Relaxed structures: I4/mmm ZrH2(112) on P4/nmm SnO(001)

5 cells of ZrH2(112) on 6 of SnO(001), with [20-1] along [120]; the film is strained by +2.7% and +2.0% in the plane and −2.5% along its normal. The learned potential PET-MAD placed the film on the substrate, for up to three pairs of terminations. DFT then relaxed up to 6 Å on each side of the interface, with the rest of the substrate held and the rest of the film rigid, and the same atoms of each slab alone.

The interface (70 H, 60 O, 60 Sn and 35 Zr atoms), relaxed in r2SCAN+rVV10:
225
Lattice="3.7972 7.5945 0 -7.5945 7.5945 0 0 0 48" pbc="T T F"
Sn -0.005 1.901 6.91
Sn -3.802 5.698 6.91
Sn -0.005 5.698 6.91
Sn -3.802 9.496 6.91
Sn -0.005 9.496 6.91
Sn -3.802 13.293 6.91
O -0.006 3.801 8.072
O -1.905 5.699 8.072
O 1.892 5.699 8.072
O -3.803 7.598 8.072
O -0.006 7.598 8.072
O 3.792 7.598 8.072
O -5.702 9.496 8.072
O -1.905 9.496 8.072
O 1.892 9.496 8.072
O -3.803 11.395 8.072
O -0.006 11.395 8.072
O -1.905 13.294 8.072
Sn -1.903 3.8 9.224
Sn 1.894 3.801 9.224
Sn -5.7 7.598 9.224
Sn -1.903 7.598 9.224
Sn 1.894 7.598 9.224
Sn -1.903 11.395 9.224
Sn 0 1.899 11.816
Sn -3.797 5.696 11.816
Sn 0 5.696 11.816
Sn -3.797 9.493 11.816
Sn 0 9.493 11.816
Sn -3.797 13.29 11.816
O 0 0 12.967
O -1.899 1.899 12.967
O -3.797 3.797 12.967
O 0 3.797 12.967
O -5.696 5.696 12.967
O -1.899 5.696 12.967
O 1.899 5.696 12.967
O -3.797 7.595 12.967
O 0 7.595 12.967
O -5.696 9.493 12.967
O -1.899 9.493 12.967
O -3.797 11.392 12.967
Sn -1.899 3.797 14.119
Sn 1.899 3.797 14.119
Sn -5.696 7.594 14.119
Sn -1.899 7.595 14.119
Sn 1.899 7.595 14.119
Sn -1.899 11.392 14.119
Sn 0 1.899 16.586
Sn -3.797 5.696 16.586
Sn 0 5.696 16.586
Sn -3.797 9.493 16.586
Sn 0 9.493 16.586
Sn -3.797 13.29 16.586
O 0 0 17.738
O -1.899 1.899 17.738
O -3.797 3.797 17.738
O 0 3.797 17.738
O -5.696 5.696 17.738
O -1.899 5.696 17.738
O 1.899 5.696 17.738
O -3.797 7.595 17.738
O 0 7.595 17.738
O -5.696 9.493 17.738
O -1.899 9.493 17.738
O -3.797 11.392 17.738
Sn -1.899 3.797 18.89
Sn 1.899 3.797 18.89
Sn -5.696 7.594 18.89
Sn -1.899 7.595 18.89
Sn 1.899 7.595 18.89
Sn -1.899 11.392 18.89
Sn 0 1.899 21.357
Sn -3.797 5.696 21.357
Sn 0 5.696 21.357
Sn -3.797 9.493 21.357
Sn 0 9.493 21.357
Sn -3.797 13.29 21.357
O 0 0 22.509
O -1.899 1.899 22.509
O -3.797 3.797 22.509
O 0 3.797 22.509
O -5.696 5.696 22.509
O -1.899 5.696 22.509
O 1.899 5.696 22.509
O -3.797 7.595 22.509
O 0 7.595 22.509
O -5.696 9.493 22.509
O -1.899 9.493 22.509
O -3.797 11.392 22.509
Sn -1.899 3.797 23.66
Sn 1.899 3.797 23.66
Sn -5.696 7.594 23.66
Sn -1.899 7.595 23.66
Sn 1.899 7.595 23.66
Sn -1.899 11.392 23.66
Sn -0.07 1.964 26.193
Sn 0.05 5.582 26.245
Sn -3.825 5.8 26.241
Sn -3.714 9.423 26.186
Sn 0.011 9.492 26.182
Sn -3.793 13.292 26.259
O -5.69 9.489 27.136
O -1.886 5.69 27.255
O 0.172 7.488 27.267
O 3.686 7.689 27.265
O -3.68 11.291 27.27
O -0.151 11.498 27.279
O -1.747 9.39 27.431
O 1.762 9.597 27.444
O 2.018 5.544 27.547
O -5.802 5.843 27.538
O -3.717 7.613 27.532
O -0.056 3.772 27.553
Sn 1.933 7.6 28.467
Sn -1.921 11.38 28.457
Sn -2.04 3.862 28.567
Sn -1.736 7.526 28.56
Sn -5.679 7.746 28.555
Sn -5.684 11.233 28.553
H -0.142 2.196 31.067
H -3.578 9.217 31.074
Zr -5.646 9.498 31.118
H -1.262 4.676 31.174
H 1.651 6.15 31.161
H -2.451 6.749 31.194
H -6.706 7.683 31.205
H 0.62 8.318 31.162
H -0.529 10.697 31.154
H -4.602 11.294 31.21
H -1.572 12.856 31.152
Zr -3.284 4.904 31.285
Zr -0.405 6.537 31.286
Zr 2.671 7.976 31.33
Zr -2.54 11.049 31.345
H 1.325 3.041 32.726
Zr -0.714 3.396 32.703
Zr 2.269 4.922 32.709
Zr -6.084 6.44 32.714
Zr -3.104 7.977 32.705
H -5.143 8.316 32.733
Zr -0.007 9.476 32.74
H -2.792 3.703 32.791
H 0.211 5.273 32.771
H -4.024 6.093 32.778
H 3.242 6.76 32.813
H -1.028 7.663 32.794
H 2.053 9.172 32.81
H -2.08 9.787 32.825
H -3.267 12.187 32.821
H -0.28 2.204 34.393
H -1.426 4.493 34.386
Zr -3.513 4.875 34.432
H 1.597 6.021 34.395
Zr -0.488 6.389 34.425
H -2.574 6.774 34.387
H -6.754 7.54 34.392
H 0.472 8.276 34.409
H -3.726 9.068 34.395
Zr -5.801 9.428 34.417
H -0.675 10.582 34.414
H -4.84 11.315 34.389
H -1.801 12.842 34.403
Zr 2.56 7.911 34.454
Zr -2.754 10.954 34.466
H 1.117 2.948 36.031
Zr -0.959 3.304 36.032
H -3.037 3.661 36.031
Zr 2.079 4.823 36.032
H 0.001 5.179 36.031
H -4.199 5.985 36.031
Zr -6.275 6.342 36.032
H 3.039 6.698 36.031
H -1.161 7.504 36.031
Zr -3.237 7.861 36.032
H -5.315 8.217 36.031
H 1.877 9.023 36.031
Zr -0.199 9.379 36.032
H -2.277 9.736 36.031
H -3.439 12.061 36.031
Zr -3.696 4.783 37.622
Zr -0.658 6.302 37.622
Zr 2.38 7.821 37.622
Zr -5.974 9.34 37.622
Zr -2.936 10.859 37.622
H -0.465 2.135 37.655
H -1.6 4.402 37.655
H 1.438 5.92 37.655
H -2.744 6.691 37.655
H -6.916 7.439 37.655
H 0.294 8.21 37.655
H -3.879 8.958 37.655
H -0.841 10.477 37.655
H -5.022 11.248 37.655
H -1.984 12.767 37.655
H 0.961 2.947 39.215
H -3.131 3.535 39.217
H -0.093 5.054 39.217
H -4.356 5.984 39.215
H 2.945 6.573 39.217
H -1.318 7.503 39.215
H -5.409 8.092 39.217
H 1.72 9.022 39.215
H -2.372 9.611 39.217
H -3.596 12.06 39.215
Zr -1.085 3.239 39.363
Zr 1.953 4.758 39.363
Zr -3.363 7.796 39.363
Zr -0.325 9.315 39.363
Zr -2.603 13.872 39.363
Zr -3.77 4.747 40.591
Zr -0.732 6.266 40.591
Zr 2.305 7.785 40.591
Zr -6.048 9.304 40.591
Zr -3.011 10.823 40.591
H -0.49 2.007 41.011
H -1.718 4.459 41.004
H 1.32 5.978 41.004
H -2.768 6.564 41.011
H -7.034 7.497 41.004
H 0.27 8.083 41.011
H -3.996 9.016 41.004
H -0.958 10.535 41.004
H -5.046 11.12 41.011
H -2.009 12.639 41.011

The strained slab of I4/mmm ZrH2(112) alone (70 H and 35 Zr atoms), relaxed in r2SCAN+rVV10:
105
Lattice="3.7972 7.5945 0 -7.5945 7.5945 0 0 0 23.04" pbc="T T F"
H -0.104 2.212 6.563
H -1.325 4.66 6.572
H 1.713 6.179 6.572
H -2.382 6.769 6.563
H -6.641 7.698 6.572
H 0.656 8.287 6.563
H -3.603 9.217 6.572
H -0.565 10.736 6.572
H -4.66 11.325 6.563
H -1.623 12.844 6.563
Zr -3.362 4.96 6.9
Zr -0.325 6.479 6.9
Zr 2.713 7.998 6.901
Zr -5.641 9.517 6.901
Zr -2.603 11.036 6.901
Zr -0.749 3.412 8.175
Zr 2.289 4.931 8.175
Zr -6.065 6.45 8.175
Zr -3.027 7.969 8.175
Zr 0.011 9.488 8.175
H 1.3 3.111 8.318
H -2.8 3.717 8.313
H 0.238 5.236 8.313
H -4.016 6.148 8.318
H 3.276 6.755 8.314
H -0.978 7.667 8.318
H -5.078 8.274 8.314
H 2.06 9.186 8.318
H -2.04 9.793 8.313
H -3.256 12.224 8.318
H -0.24 2.25 9.887
H -1.367 4.511 9.889
Zr -3.465 4.896 9.92
H 1.67 6.03 9.889
Zr -0.427 6.415 9.92
H -2.518 6.807 9.887
H -6.683 7.549 9.889
Zr 2.611 7.934 9.92
H 0.52 8.326 9.887
H -3.646 9.068 9.889
Zr -5.743 9.453 9.92
H -0.608 10.587 9.889
Zr -2.705 10.972 9.92
H -4.796 11.364 9.887
H -1.758 12.883 9.887
H 1.224 2.995 11.522
Zr -0.852 3.351 11.524
H -2.93 3.708 11.522
Zr 2.186 4.87 11.524
H 0.108 5.227 11.522
H -4.092 6.033 11.522
Zr -6.168 6.389 11.524
H 3.145 6.746 11.522
H -1.054 7.552 11.522
Zr -3.131 7.908 11.524
H -5.208 8.265 11.522
H 1.984 9.071 11.522
Zr -0.093 9.427 11.524
H -2.171 9.784 11.522
H -3.333 12.108 11.522
H -0.359 2.182 13.147
H -1.494 4.449 13.147
Zr -3.589 4.831 13.114
H 1.544 5.968 13.147
Zr -0.551 6.35 13.114
H -2.637 6.739 13.147
H -6.81 7.487 13.147
Zr 2.486 7.869 13.114
H 0.401 8.258 13.147
H -3.772 9.006 13.147
Zr -5.867 9.387 13.114
H -0.734 10.525 13.147
Zr -2.83 10.906 13.114
H -4.915 11.295 13.147
H -1.878 12.814 13.147
H 1.067 2.994 14.707
H -3.024 3.583 14.709
H 0.013 5.102 14.709
H -4.249 6.032 14.707
H 3.051 6.62 14.709
H -1.211 7.551 14.707
H -5.303 8.139 14.709
H 1.827 9.069 14.707
H -2.265 9.658 14.709
H -3.49 12.107 14.707
Zr -0.978 3.287 14.855
Zr 2.06 4.806 14.855
Zr -6.294 6.325 14.855
Zr -3.256 7.844 14.855
Zr -0.219 9.362 14.855
Zr -3.664 4.795 16.083
Zr -0.626 6.313 16.083
Zr 2.412 7.832 16.083
Zr -5.942 9.351 16.083
Zr -2.904 10.87 16.083
H -0.383 2.054 16.503
H -1.611 4.506 16.496
H 1.427 6.025 16.496
H -2.662 6.611 16.503
H -6.927 7.544 16.496
H 0.376 8.13 16.503
H -3.89 9.063 16.496
H -0.852 10.582 16.496
H -4.94 11.168 16.503
H -1.902 12.687 16.503
